Relaxed surfaces of SrRh2O4 (Pnma)

Miller indices refer to the conventional cell with roughly a = 9.2 Å, b = 3.1 Å, c = 10.9 Å. A slab's termination, or an adsorbate's site, needn't be the most stable one. Unless it was free, the lattice is the bulk crystal's, which may come from another functional.

A (100) slab with H2O added as an adsorbate (H2O33Rh16Sr8), relaxed in r2SCAN with the first 16 atoms held:
59
Lattice="6.3357 0 0 0 10.9658 0 0 0 24.4143" pbc="T T F"
Sr 0.784 1.89 6.676
Sr 3.952 1.891 6.676
O 2.368 3.621 7.041
O 5.536 3.621 7.041
O 2.37 0.215 7.556
O 5.537 0.214 7.556
O 0.785 6.232 7.858
O 3.953 6.233 7.858
Rh 0.786 9.809 7.967
Rh 3.954 9.809 7.967
Rh 0.784 4.257 8.228
Rh 3.952 4.257 8.228
O 2.369 8.609 8.238
O 5.537 8.609 8.238
O 0.784 2.307 9.056
O 3.951 2.307 9.056
Rh 2.371 6.752 9.055
Rh 5.539 6.752 9.054
O 2.368 4.765 9.444
O 5.536 4.765 9.446
Rh 2.368 1.102 9.507
Rh 5.535 1.1 9.505
O 0.784 10.784 9.716
O 3.951 10.784 9.716
O 0.787 7.262 10.413
O 3.952 7.262 10.414
Sr 2.369 9.192 10.82
Sr 5.537 9.191 10.817
Sr 0.789 3.73 11.1
Sr 3.953 3.731 11.098
O 2.369 1.778 11.502
O 5.535 1.762 11.504
O 2.37 5.295 12.237
O 5.539 5.335 12.208
Rh 0.791 6.6 12.431
Rh 3.954 6.599 12.431
O 0.784 10.242 12.481
O 3.949 10.243 12.483
Rh 0.777 1.269 12.838
Rh 3.962 1.269 12.84
O 2.372 7.806 12.893
O 5.539 7.813 12.877
O 0.779 3.156 13.594
O 3.997 3.162 13.581
Rh 2.367 9.747 13.71
Rh 5.535 9.752 13.704
Rh 5.565 4.354 13.94
Rh 2.389 4.321 13.991
O 2.358 0.794 14.07
O 5.535 0.775 14.053
O 0.808 5.702 14.391
O 3.959 5.7 14.391
O 0.786 9.121 14.9
O 3.953 9.124 14.902
Sr 5.542 7.379 15.244
H 2.165 2.182 15.286
Sr 2.375 7.381 15.268
H 3.446 2.851 15.684
O 2.49 3.019 15.724
